Relaxed structures from a DFT study of interstitial H near the interface of orthorhombic Hf0.5Zr0.5O2(100) on amorphous SiO2

They can include metastable forms and reference structures, such as a clean host or a free molecule. Learned potentials proposed many of the starting structures, and made any amorphous part.

A periodic cell (HHf25O174Si37Zr25, charge +1), relaxed in r2SCAN:
262
Lattice="11.3069 0 0 0.0483 11.343 0 0 0 25.8547" pbc="T T T"
O 9.717 7.989 0.01
O 11.228 10.271 0.046
O 6.757 1.062 0.133
O 2.898 6.004 0.154
O 4.961 7.667 0.223
O 7.29 8.835 0.232
O 9.358 1.87 0.258
O 0.381 6.782 0.312
O 2.507 10.947 0.311
O 4.924 4.131 0.387
Zr 2.46 1.84 0.939
Zr 9.155 4.128 0.962
Hf 1.136 4.98 0.968
Hf 3.584 9.307 1.065
Zr 11.322 8.599 1.2
Zr 4.671 5.85 1.297
Zr 6.871 10.684 1.277
Hf 10.505 0.61 1.442
Hf 5.937 2.791 1.366
Hf 8.256 7.4 1.399
O 4.285 1.586 1.74
O 8.833 10.748 1.728
O 10.958 3.679 1.821
O 6.623 6.201 1.851
O 1.897 8.453 1.868
O 0.989 1.085 2.438
O 7.722 3.315 2.422
O 2.07 3.392 2.422
O 5.34 10.074 2.38
O 8.925 5.607 2.579
O 9.937 7.924 2.563
O 6.509 1.018 2.732
O 3.221 5.575 2.65
O 4.188 7.905 2.652
O 11.066 10.238 2.687
O 0.726 6.117 2.914
O 7.508 8.696 2.942
O 5.315 4.029 2.992
O 3.04 10.717 2.993
O 9.822 1.619 3.099
Zr 4.626 0.502 3.616
Zr 0.294 2.85 3.624
Zr 2.455 7.326 3.627
Zr 7.091 5.117 3.657
Zr 9.302 9.697 3.732
Hf 7.978 1.812 4.022
Hf 3.459 4.076 4.023
Hf 10.336 6.298 4.021
Hf 5.68 8.586 3.958
Hf 1.294 10.877 3.98
O 3.525 1.984 4.436
O 10.363 4.237 4.507
O 5.85 6.53 4.458
O 1.271 8.791 4.487
O 8.121 11.103 4.517
O 0.538 1.276 5.019
O 5.093 10.336 5.015
O 7.322 3.556 5.056
O 2.78 5.812 5.12
O 9.596 8.091 5.057
O 1.709 3.553 5.228
O 8.501 5.828 5.217
O 6.21 1.296 5.329
O 3.969 8.082 5.257
O 10.746 10.381 5.273
O 4.713 4.251 5.709
O 0.219 6.521 5.71
O 6.992 8.809 5.66
O 2.513 11.081 5.7
O 9.197 2.015 5.751
Zr 2.332 1.798 6.292
Zr 9.131 4.082 6.309
Zr 4.596 6.347 6.293
Zr 0.1 8.63 6.282
Zr 6.877 10.89 6.293
Hf 10.39 0.631 6.617
Hf 8.146 7.426 6.598
Hf 3.677 9.678 6.617
Hf 5.882 2.877 6.668
Hf 1.39 5.133 6.668
O 6.453 6.229 7.103
O 1.952 8.561 7.128
O 4.162 1.735 7.177
O 10.976 3.974 7.162
O 8.705 10.832 7.168
O 0.851 1.128 7.596
O 9.915 7.955 7.645
O 7.646 3.434 7.722
O 3.17 5.658 7.702
O 5.427 10.235 7.654
O 8.801 5.691 7.847
O 11.06 10.218 7.834
O 2.016 3.393 7.946
O 4.301 7.982 7.867
O 6.553 1.159 7.982
O 0.772 6.268 8.343
O 7.531 8.565 8.324
O 9.787 1.754 8.423
O 5.253 3.949 8.426
O 3.085 10.818 8.374
Zr 6.955 5.226 8.925
Zr 2.528 7.437 8.896
Zr 9.238 9.743 8.896
Zr 4.768 0.648 8.973
Zr 0.197 2.889 8.965
Hf 10.229 6.428 9.19
Hf 1.242 10.824 9.156
Hf 5.72 8.709 9.3
Hf 7.952 1.935 9.361
Hf 3.44 4.046 9.368
O 5.702 6.613 9.687
O 1.223 8.767 9.657
O 10.322 4.362 9.824
O 3.548 1.973 10.005
O 8.305 11.284 9.976
O 0.655 1.215 10.113
O 9.62 8.163 10.241
O 2.735 5.833 10.273
O 5.184 10.472 10.253
O 7.311 3.711 10.419
O 8.422 5.989 10.41
O 10.73 10.389 10.371
O 6.206 1.464 10.642
O 1.615 3.55 10.648
O 3.904 8.221 10.563
O 7.04 8.957 10.947
O 11.324 6.554 11.03
O 9.181 2.217 11.148
O 4.671 4.311 11.065
O 2.269 10.832 11.141
Zr 2.19 1.553 11.534
Zr 9.053 4.291 11.506
Zr 4.457 6.422 11.471
Zr 0.15 8.677 11.46
Hf 10.005 0.42 11.675
Zr 6.755 10.966 11.697
Hf 8.251 7.571 11.849
Hf 1.239 5.273 11.879
Hf 5.909 3.051 12.12
O 6.392 6.407 12.166
O 1.838 8.234 12.322
Hf 3.351 9.519 12.369
O 10.87 4 12.534
O 0.277 1.487 12.619
O 8.481 11.121 12.607
O 3.01 5.824 12.866
O 9.903 8.199 12.897
O 3.47 0.964 12.997
O 8.786 5.822 13.01
O 10.995 10.345 12.957
O 5.186 10.386 13.116
O 6.091 1.275 13.155
O 7.447 3.823 13.236
O 4.618 7.766 13.213
O 1.889 3.277 13.302
Si 0.275 2.871 13.431
O 7.304 8.314 13.543
O 4.526 3.412 13.589
Si 6.116 7.269 13.585
Si 4.806 0.503 13.804
O 0.796 5.859 13.803
Si 10.339 9.304 14.028
Si 7.807 5.166 14.151
O 2.701 9.866 14.239
Si 3.161 3.512 14.407
Si 2.272 6.134 14.358
O 6.491 6.045 14.628
O 11.003 2.661 14.879
O 0.29 8.742 14.859
O 9.19 9.635 15.122
O 2.892 4.889 15.203
O 2.512 7.447 15.249
Si 1.856 8.937 15.242
O 4.772 0.661 15.434
O 2.861 2.346 15.504
O 8.678 4.96 15.495
O 0.336 0.27 15.995
Si 11.051 1.751 16.211
Si 4.111 1.823 16.377
O 9.491 7.352 16.394
O 5.066 3.146 16.531
Si 9.169 8.933 16.595
O 9.509 1.543 16.657
Si 9.411 5.769 16.699
O 1.732 9.548 16.771
O 10.812 5.017 17.014
Si 0.47 10.483 17.18
O 0.548 2.633 17.308
O 7.514 3.081 17.325
O 7.725 9.102 17.377
O 10.376 9.664 17.418
Si 6.053 3.603 17.723
O 3.706 1.392 17.905
Si 8.708 2.185 17.895
Si 11.096 3.829 18.094
O 6.115 5.18 18.107
O 8.666 5.6 18.114
O 0.622 0.016 18.541
O 9.752 3.123 18.715
O 8.062 1.002 18.78
Si 7.036 8.881 18.85
O 5.574 2.808 19.05
Si 7.352 5.804 18.986
O 5.423 9.048 19.157
Si 4.271 1.916 19.344
O 0.675 4.379 19.301
O 7.276 7.366 19.313
O 1.22 6.976 19.681
O 7.765 9.923 19.846
Si 8.335 0.042 20.034
Si 0.19 11.005 20.041
O 4.806 0.654 20.209
O 0.496 9.443 20.172
Si 1.127 5.496 20.34
O 9.947 11.297 20.326
O 3.282 2.708 20.369
O 7.486 5.019 20.397
O 3.051 8.779 20.415
Si 1.508 8.287 20.596
Si 4.661 8.771 20.58
O 2.602 5.172 20.889
O 0.916 0.551 21.134
O 5.043 4.467 21.119
O 7.59 0.714 21.314
O 5.164 7.443 21.346
Si 3.544 3.985 21.377
Si 6.541 4.644 21.642
O 0.164 5.549 21.644
Si 4.588 0.112 21.69
O 5.071 9.935 21.669
O 1.09 7.949 22.125
O 7.046 3.216 22.233
O 3.184 0.387 22.327
Si 7.172 1.665 22.495
Si 1.615 0.702 22.561
O 5.564 1.034 22.817
O 6.506 5.77 22.802
Si 0.465 6.619 22.835
Si 5.465 7.02 22.889
O 3.411 3.711 22.974
O 1.429 2.182 23.168
H 5.014 1.288 23.624
O 4.103 6.661 23.655
O 10.417 6.77 23.69
O 6.178 8.222 23.729
O 1.18 10.95 23.654
O 8.084 1.419 23.78
O 1.634 6.184 23.848
Si 2.585 2.886 24.112
Si 2.833 6.942 24.662
O 3.493 1.774 24.846
O 2.675 8.476 25.142
Si 5.903 8.682 25.242
Si 7.967 1.909 25.311
Si 10.228 6.442 25.281
Si 1.161 11.101 25.253
O 1.959 3.558 25.494
O 10.734 4.795 25.529
O 7.476 3.41 25.637
O 5.243 10.12 25.598
O 0.642 1.237 25.765
O 8.681 5.894 25.819

A periodic cell (HHf25O174Si37Zr25, net moment 1 μB), relaxed in r2SCAN:
262
Lattice="11.3069 0 0 0.0483 11.343 0 0 0 25.8547" pbc="T T T"
O 9.69 8.002 0.001
O 6.746 1.087 0.127
O 11.172 10.281 0.056
O 2.881 6.017 0.159
O 4.946 7.667 0.224
O 0.347 6.79 0.313
O 7.263 8.859 0.251
O 9.32 1.943 0.373
O 4.895 4.138 0.382
O 2.434 10.928 0.368
Zr 2.42 1.847 0.956
Zr 9.117 4.141 0.959
Hf 1.097 4.988 0.952
Hf 3.558 9.314 1.059
Zr 11.296 8.61 1.199
Hf 5.921 2.794 1.334
Zr 4.648 5.852 1.295
Zr 6.835 10.719 1.259
Hf 8.23 7.415 1.395
Hf 10.469 0.619 1.459
O 8.796 10.756 1.745
O 4.261 1.609 1.758
O 10.925 3.725 1.846
O 6.598 6.212 1.851
O 1.867 8.461 1.88
O 7.684 3.34 2.423
O 2.036 3.421 2.44
O 5.327 10.103 2.398
O 0.942 1.102 2.466
O 8.895 5.628 2.589
O 9.909 7.94 2.56
O 6.492 1.042 2.729
O 3.203 5.601 2.659
O 4.166 7.933 2.656
O 11.039 10.244 2.701
O 0.703 6.153 2.936
O 5.286 4.049 2.987
O 7.487 8.683 2.969
O 3.016 10.744 3.022
O 9.796 1.636 3.13
Zr 4.607 0.528 3.614
Zr 0.268 2.872 3.627
Zr 2.428 7.346 3.624
Zr 7.06 5.134 3.65
Zr 9.267 9.71 3.73
Hf 7.951 1.832 4.019
Hf 3.435 4.095 4.017
Hf 10.308 6.317 4.019
Hf 5.654 8.61 3.959
Hf 1.264 10.898 3.989
O 3.498 2.002 4.449
O 10.336 4.258 4.52
O 5.82 6.548 4.463
O 1.249 8.812 4.501
O 8.09 11.119 4.523
O 0.513 1.298 5.039
O 5.068 10.357 5.03
O 7.298 3.574 5.06
O 2.758 5.83 5.126
O 9.575 8.107 5.06
O 1.684 3.572 5.234
O 8.471 5.846 5.224
O 6.183 1.315 5.33
O 3.946 8.101 5.262
O 10.716 10.399 5.28
O 4.691 4.267 5.713
O 0.19 6.538 5.721
O 6.967 8.829 5.674
O 2.479 11.097 5.72
O 9.165 2.031 5.765
Zr 2.312 1.819 6.293
Zr 9.11 4.101 6.306
Zr 4.579 6.364 6.286
Zr 0.08 8.648 6.279
Zr 6.857 10.91 6.293
Hf 10.369 0.651 6.617
Hf 8.126 7.444 6.595
Hf 3.658 9.696 6.617
Hf 5.864 2.896 6.667
Hf 1.37 5.152 6.663
O 6.435 6.246 7.107
O 1.934 8.574 7.131
O 4.145 1.751 7.185
O 10.955 3.99 7.167
O 8.684 10.848 7.174
O 0.831 1.146 7.607
O 9.896 7.972 7.648
O 7.628 3.451 7.728
O 3.152 5.674 7.702
O 5.41 10.252 7.667
O 11.04 10.236 7.836
O 1.999 3.41 7.943
O 8.785 5.708 7.85
O 4.286 7.998 7.867
O 6.535 1.177 7.985
O 0.756 6.282 8.349
O 7.517 8.579 8.331
O 9.768 1.769 8.432
O 5.241 3.971 8.425
O 3.068 10.833 8.38
Zr 6.946 5.241 8.922
Zr 2.51 7.454 8.889
Zr 9.221 9.761 8.896
Zr 4.751 0.661 8.975
Zr 0.18 2.908 8.962
Hf 10.214 6.447 9.189
Hf 1.221 10.85 9.152
Hf 5.706 8.728 9.297
Hf 7.936 1.951 9.362
Hf 3.426 4.065 9.355
O 5.698 6.632 9.687
O 1.208 8.79 9.652
O 10.307 4.38 9.827
O 3.528 1.992 9.99
O 8.283 11.299 9.978
O 0.629 1.236 10.121
O 9.608 8.181 10.243
O 2.728 5.848 10.268
O 5.152 10.483 10.271
O 7.301 3.727 10.425
O 8.413 6.005 10.413
O 10.715 10.408 10.376
O 3.894 8.228 10.548
O 6.188 1.48 10.645
O 1.6 3.571 10.636
O 7.026 8.974 10.949
O 11.314 6.574 11.026
O 4.663 4.321 11.057
O 2.26 10.861 11.127
O 9.165 2.231 11.158
Zr 2.179 1.581 11.524
Zr 9.043 4.309 11.511
Zr 4.46 6.428 11.461
Zr 0.146 8.695 11.46
Hf 10.003 0.439 11.685
Zr 6.749 10.986 11.698
Hf 8.247 7.588 11.848
Hf 1.234 5.293 11.866
Hf 5.909 3.072 12.126
O 6.395 6.405 12.166
O 1.845 8.254 12.293
Hf 3.371 9.539 12.303
O 10.865 4.021 12.529
O 0.274 1.507 12.627
O 8.475 11.136 12.611
O 3.011 5.833 12.848
O 9.901 8.212 12.896
O 3.481 1.017 12.966
O 8.788 5.84 13.017
O 10.984 10.36 12.966
O 5.177 10.413 13.106
O 6.091 1.296 13.161
O 7.454 3.84 13.248
O 4.626 7.777 13.191
O 1.887 3.313 13.274
Si 0.276 2.898 13.428
O 7.299 8.326 13.538
O 4.532 3.453 13.584
Si 6.117 7.274 13.581
Si 4.795 0.528 13.797
O 0.799 5.889 13.789
Si 10.349 9.303 14.037
Si 7.82 5.182 14.168
O 2.714 9.898 14.164
Si 2.28 6.154 14.336
Si 3.158 3.542 14.387
O 6.499 6.061 14.633
O 0.324 8.738 14.828
O 11.017 2.7 14.88
O 2.887 4.914 15.19
O 2.558 7.474 15.197
Si 1.896 8.959 15.175
O 9.218 9.6 15.156
O 4.737 0.685 15.423
O 2.834 2.371 15.46
O 8.694 4.983 15.51
O 0.342 0.289 15.963
Si 11.04 1.761 16.197
Si 4.062 1.848 16.366
O 5.034 3.16 16.531
O 9.533 7.341 16.485
O 9.488 1.567 16.612
Si 9.244 8.935 16.651
O 1.823 9.579 16.69
Si 9.41 5.753 16.758
O 10.805 4.993 17.09
Si 0.573 10.503 17.14
O 0.531 2.608 17.317
O 7.463 3.037 17.369
O 10.492 9.671 17.402
O 7.827 9.145 17.46
Si 6 3.565 17.768
O 3.576 1.421 17.856
Si 8.681 2.14 17.888
Si 11.079 3.777 18.142
O 8.622 5.53 18.136
O 6.085 5.132 18.201
O 0.845 0.004 18.488
O 8.087 0.903 18.728
O 9.726 3.065 18.727
Si 7.104 8.889 18.917
O 5.462 2.72 19.029
Si 7.338 5.78 19.048
O 5.483 9.011 19.165
Si 4.155 1.825 19.336
O 7.349 7.357 19.324
O 0.675 4.257 19.367
O 1.222 6.844 19.666
Si 8.49 0.014 20.017
O 0.639 9.357 20.023
O 7.779 9.936 19.952
Si 0.361 10.925 19.953
O 4.524 0.453 20.086
O 10.103 11.144 20.057
O 3.268 2.656 20.43
Si 1.166 5.389 20.377
O 3.11 8.589 20.362
O 7.478 5.045 20.478
Si 1.56 8.171 20.537
Si 4.703 8.722 20.58
O 2.661 5.112 20.901
O 0.982 0.434 21.135
O 5.104 4.342 21.271
O 5.249 7.399 21.345
O 8.148 0.839 21.363
Si 3.575 3.913 21.445
Si 6.891 1.84 21.641
Si 4.609 0.101 21.677
O 0.207 5.468 21.687
O 5.012 9.882 21.668
Si 6.609 4.618 21.776
O 1.065 7.91 22.064
O 3.226 0.354 22.419
O 5.723 1.005 22.426
O 7.253 3.256 22.398
Si 1.663 0.638 22.572
Si 0.461 6.601 22.828
O 6.523 5.779 22.9
Si 5.483 7.026 22.908
O 3.338 3.69 23.037
O 1.374 2.125 23.151
H 9.11 1.381 23.425
O 4.093 6.693 23.647
O 10.407 6.77 23.677
O 6.174 8.243 23.746
O 1.158 10.924 23.68
O 8.287 1.22 23.892
O 1.623 6.214 23.863
Si 2.485 2.853 24.134
Si 2.833 6.955 24.665
O 3.291 1.734 24.958
O 2.661 8.486 25.158
Si 7.98 1.908 25.303
Si 10.194 6.455 25.27
Si 5.881 8.698 25.251
Si 1.118 11.108 25.272
O 1.86 3.59 25.491
O 10.689 4.807 25.522
O 7.467 3.414 25.61
O 5.205 10.123 25.631
O 0.575 1.237 25.788
O 8.643 5.916 25.817

A periodic cell (HHf25O174Si37Zr25, net moment 1 μB), relaxed in r2SCAN:
262
Lattice="11.3069 0 0 0.0483 11.343 0 0 0 25.8547" pbc="T T T"
O 11.206 10.235 0.047
O 6.737 0.979 0.115
O 2.88 5.988 0.127
O 9.691 7.974 0.051
O 9.356 1.826 0.19
O 4.944 7.616 0.209
O 7.279 8.796 0.237
O 0.371 6.792 0.29
O 4.871 4.093 0.352
O 2.468 10.906 0.377
Zr 9.138 4.137 0.928
Zr 2.399 1.844 0.966
Hf 1.108 5 0.983
Hf 3.565 9.275 1.055
Zr 11.276 8.577 1.232
Zr 4.628 5.804 1.289
Zr 6.843 10.596 1.332
Hf 5.866 2.783 1.384
Hf 10.484 0.6 1.462
Hf 8.206 7.343 1.456
O 8.823 10.777 1.735
O 4.232 1.595 1.777
O 10.951 3.645 1.783
O 6.588 6.158 1.789
O 1.871 8.438 1.863
O 7.673 3.3 2.398
O 5.247 10.083 2.394
O 0.947 1.082 2.465
O 2.03 3.398 2.454
O 9.01 5.522 2.491
O 3.138 5.58 2.623
O 4.167 7.885 2.649
O 9.875 7.942 2.606
O 6.473 1.001 2.736
O 11.04 10.24 2.699
O 5.242 4.058 2.947
O 0.667 6.153 2.913
O 7.432 8.861 2.877
O 9.78 1.636 3.094
O 2.994 10.728 3.05
Zr 4.583 0.506 3.625
Zr 0.25 2.866 3.622
Zr 7.099 5.176 3.617
Zr 2.415 7.336 3.618
Zr 9.262 9.73 3.73
Hf 7.929 1.843 4.015
Hf 3.421 4.089 4.015
Hf 10.264 6.324 4.022
Hf 5.641 8.586 3.967
Hf 1.255 10.893 4.003
O 3.492 1.999 4.455
O 10.341 4.245 4.511
O 5.78 6.549 4.478
O 1.229 8.802 4.492
O 8.098 11.136 4.537
O 0.504 1.298 5.037
O 5.07 10.346 5.034
O 7.298 3.575 5.075
O 2.749 5.825 5.112
O 9.553 8.124 5.075
O 1.678 3.57 5.239
O 6.175 1.312 5.331
O 8.508 5.829 5.251
O 3.916 8.109 5.255
O 10.715 10.4 5.283
O 4.676 4.259 5.712
O 0.184 6.539 5.706
O 6.971 8.822 5.652
O 2.475 11.098 5.729
O 9.171 2.025 5.75
Zr 2.312 1.822 6.294
Zr 9.106 4.085 6.305
Zr 4.579 6.359 6.266
Zr 0.072 8.642 6.275
Zr 6.856 10.909 6.288
Hf 10.366 0.651 6.617
Hf 8.125 7.437 6.592
Hf 3.654 9.694 6.619
Hf 5.868 2.903 6.655
Hf 1.361 5.152 6.655
O 6.433 6.239 7.108
O 1.926 8.576 7.133
O 4.144 1.752 7.186
O 10.957 3.989 7.171
O 8.681 10.848 7.178
O 0.828 1.146 7.609
O 7.628 3.45 7.74
O 3.142 5.674 7.697
O 9.892 7.97 7.652
O 5.409 10.252 7.664
O 11.038 10.233 7.838
O 1.998 3.408 7.947
O 8.78 5.707 7.861
O 4.282 8 7.867
O 6.536 1.176 7.983
O 0.751 6.287 8.345
O 7.512 8.582 8.327
O 9.766 1.772 8.43
O 5.239 3.973 8.427
O 3.068 10.834 8.386
Zr 6.943 5.244 8.919
Zr 2.508 7.451 8.88
Zr 9.218 9.76 8.893
Zr 4.75 0.664 8.967
Zr 0.18 2.908 8.96
Hf 1.219 10.849 9.149
Hf 10.209 6.448 9.187
Hf 3.426 4.068 9.35
Hf 5.702 8.73 9.293
Hf 7.931 1.955 9.36
O 5.694 6.635 9.693
O 1.213 8.791 9.657
O 10.309 4.382 9.83
O 3.53 1.993 9.994
O 8.286 11.302 9.981
O 0.632 1.235 10.123
O 9.608 8.182 10.246
O 2.729 5.851 10.269
O 5.159 10.487 10.267
O 7.299 3.731 10.433
O 8.411 6.008 10.417
O 10.716 10.408 10.374
O 6.189 1.484 10.644
O 1.601 3.572 10.643
O 3.893 8.232 10.558
O 11.316 6.577 11.027
O 7.026 8.975 10.951
O 4.659 4.321 11.066
O 2.264 10.861 11.135
O 9.167 2.235 11.157
Zr 2.185 1.579 11.523
Zr 9.047 4.311 11.507
Zr 4.461 6.431 11.461
Zr 0.147 8.697 11.455
Hf 10.002 0.442 11.678
Zr 6.753 10.989 11.691
Hf 8.247 7.592 11.846
Hf 1.237 5.297 11.862
Hf 5.911 3.076 12.122
O 6.396 6.408 12.172
O 1.839 8.258 12.31
Hf 3.367 9.535 12.311
O 10.871 4.025 12.528
O 0.273 1.509 12.629
O 8.479 11.135 12.61
O 3.011 5.835 12.854
O 9.901 8.218 12.899
O 3.48 1.021 12.983
O 8.792 5.844 13.015
O 10.992 10.367 12.962
O 5.177 10.414 13.105
O 6.098 1.298 13.158
O 4.624 7.777 13.2
O 1.9 3.303 13.286
O 7.455 3.842 13.253
Si 0.286 2.903 13.421
O 7.301 8.328 13.545
O 4.543 3.449 13.605
Si 6.117 7.278 13.583
Si 4.803 0.531 13.794
O 0.798 5.884 13.793
Si 10.348 9.316 14.029
Si 7.82 5.189 14.16
O 2.718 9.895 14.184
Si 2.277 6.15 14.339
Si 3.166 3.535 14.4
O 6.502 6.065 14.638
O 0.312 8.757 14.845
O 11.043 2.719 14.884
O 9.214 9.627 15.146
O 2.886 4.91 15.197
O 2.542 7.469 15.212
Si 1.89 8.957 15.185
O 4.767 0.689 15.426
O 2.859 2.373 15.498
O 8.701 5 15.505
O 0.371 0.304 15.968
Si 11.076 1.778 16.191
Si 4.101 1.842 16.379
O 9.54 7.368 16.472
O 9.521 1.579 16.6
O 5.053 3.166 16.563
Si 9.237 8.959 16.634
Si 9.426 5.779 16.735
O 1.808 9.572 16.709
O 10.82 5.017 17.067
Si 0.567 10.512 17.142
O 0.555 2.63 17.32
O 7.5 3.078 17.332
O 7.813 9.154 17.446
O 10.466 9.709 17.408
Si 6.042 3.588 17.765
O 3.685 1.397 17.894
Si 8.71 2.175 17.854
Si 11.098 3.808 18.124
O 8.649 5.572 18.126
O 6.103 5.163 18.171
O 0.822 0.019 18.497
O 8.094 0.94 18.69
O 9.744 3.092 18.712
Si 7.095 8.906 18.902
Si 7.353 5.808 19.019
O 5.578 2.748 19.072
O 5.481 9.049 19.18
O 7.339 7.378 19.328
Si 4.262 1.853 19.355
O 0.676 4.308 19.352
O 1.284 6.885 19.677
O 7.794 9.958 19.925
Si 8.48 0.042 19.961
O 0.592 9.37 20.025
Si 0.349 10.945 19.965
O 10.094 11.227 20.121
O 4.745 0.547 20.164
O 3.296 2.653 20.4
O 7.48 5.037 20.434
Si 1.163 5.428 20.377
O 3.101 8.698 20.407
Si 1.558 8.22 20.556
Si 4.705 8.76 20.6
O 2.634 5.096 20.929
O 1.011 0.42 21.147
O 5.082 4.339 21.226
O 8.046 0.884 21.278
O 5.226 7.416 21.337
Si 3.558 3.9 21.444
Si 4.676 0.125 21.725
Si 6.577 4.629 21.703
O 0.173 5.529 21.659
O 5.07 9.909 21.695
O 1.053 7.953 22.074
Si 7.18 1.667 22.331
O 7.214 3.247 22.29
O 3.27 0.409 22.39
Si 1.695 0.642 22.583
O 5.767 0.996 22.585
O 6.519 5.762 22.846
Si 0.449 6.634 22.827
Si 5.475 7.013 22.896
O 3.364 3.655 23.034
O 1.381 2.126 23.149
H 9.093 1.199 23.537
O 4.094 6.654 23.623
O 10.403 6.8 23.683
O 6.175 8.217 23.735
O 1.217 10.91 23.68
O 8.161 1.368 23.752
O 1.628 6.208 23.821
Si 2.494 2.846 24.151
Si 2.834 6.936 24.646
O 3.294 1.714 24.956
O 2.685 8.47 25.123
Si 10.193 6.457 25.277
Si 5.893 8.646 25.257
Si 1.156 11.065 25.282
Si 7.912 1.875 25.389
O 1.862 3.58 25.497
O 10.704 4.814 25.518
O 7.424 3.371 25.603
O 5.224 10.072 25.636
O 0.598 1.198 25.777
O 8.637 5.895 25.774
